Relaxed structures: F-43m CuBr(110) on P63/mmc MoSe2(0001)

4 cells of CuBr(110) on 10 of MoSe2(0001), with [001] along [1-100]; the film is strained by +4.0% and +1.9% in the plane and −3.2% along its normal. The learned potential PET-MAD placed the film on the substrate, for up to three pairs of terminations. DFT then relaxed up to 6 Å on each side of the interface, with the rest of the substrate held and the rest of the film rigid, and the same atoms of each slab alone.

The strained slab of F-43m CuBr(110) alone (48 Br and 48 Cu atoms), relaxed in r2SCAN+rVV10:
96
Lattice="0 5.733 0 -16.5498 0 0 0 0 34.56" pbc="T T F"
Br -14.837 0.301 6.708
Br -10.703 0.301 6.702
Br -6.569 0.307 6.709
Br -2.422 0.302 6.706
Cu -12.743 5.288 7.705
Cu -8.612 5.274 7.691
Cu -4.47 5.3 7.701
Cu -0.33 5.285 7.702
Cu -15.565 1.544 8.607
Cu -11.423 1.55 8.603
Cu -7.317 1.528 8.616
Cu -3.149 1.563 8.596
Br -13.202 3.135 8.704
Br -9.075 3.133 8.706
Br -4.926 3.144 8.698
Br -0.788 3.137 8.703
Cu -12.739 4.901 10.28
Cu -8.602 4.91 10.273
Cu -4.46 4.902 10.277
Cu -0.334 4.915 10.284
Br -14.87 0.459 10.687
Br -10.734 0.458 10.685
Br -6.591 0.46 10.687
Br -2.461 0.465 10.681
Cu -14.872 2.142 12.473
Cu -10.735 2.142 12.473
Cu -6.598 2.142 12.473
Cu -2.46 2.142 12.473
Br -12.803 3.479 12.474
Br -8.666 3.479 12.474
Br -4.529 3.479 12.474
Br -0.391 3.479 12.474
Br -14.872 0.612 14.399
Br -10.735 0.612 14.399
Br -6.597 0.612 14.399
Br -2.46 0.612 14.399
Cu -12.804 5.009 14.399
Cu -8.666 5.009 14.399
Cu -4.529 5.009 14.399
Cu -0.391 5.009 14.399
Cu -14.872 2.142 16.324
Cu -10.735 2.142 16.324
Cu -6.598 2.142 16.324
Cu -2.46 2.142 16.324
Br -12.803 3.479 16.325
Br -8.666 3.479 16.325
Br -4.529 3.479 16.325
Br -0.391 3.479 16.325
Br -14.872 0.612 18.25
Br -10.735 0.612 18.25
Br -6.597 0.612 18.25
Br -2.46 0.612 18.25
Cu -12.804 5.009 18.249
Cu -8.666 5.009 18.249
Cu -4.529 5.009 18.249
Cu -0.391 5.009 18.249
Cu -14.872 2.142 20.175
Cu -10.735 2.142 20.175
Cu -6.598 2.142 20.175
Cu -2.46 2.142 20.175
Br -12.803 3.479 20.175
Br -8.666 3.479 20.175
Br -4.529 3.479 20.175
Br -0.391 3.479 20.175
Br -14.872 0.612 22.1
Br -10.735 0.612 22.1
Br -6.597 0.612 22.1
Br -2.46 0.612 22.1
Cu -12.804 5.009 22.1
Cu -8.666 5.009 22.1
Cu -4.529 5.009 22.1
Cu -0.391 5.009 22.1
Br -12.789 3.338 23.898
Br -8.652 3.338 23.898
Br -4.514 3.338 23.898
Br -0.377 3.338 23.898
Cu -14.919 2.047 24.272
Cu -10.781 2.047 24.272
Cu -6.644 2.047 24.272
Cu -2.506 2.047 24.272
Br -14.475 0.292 25.869
Br -10.338 0.292 25.869
Br -6.2 0.292 25.869
Br -2.063 0.292 25.869
Cu -16.283 4.473 25.989
Cu -12.145 4.473 25.989
Cu -8.008 4.473 25.989
Cu -3.87 4.473 25.989
Cu -14.956 2.453 26.841
Cu -10.818 2.453 26.841
Cu -6.681 2.453 26.841
Cu -2.543 2.453 26.841
Br -12.861 3.18 27.858
Br -8.723 3.18 27.858
Br -4.586 3.18 27.858
Br -0.448 3.18 27.858
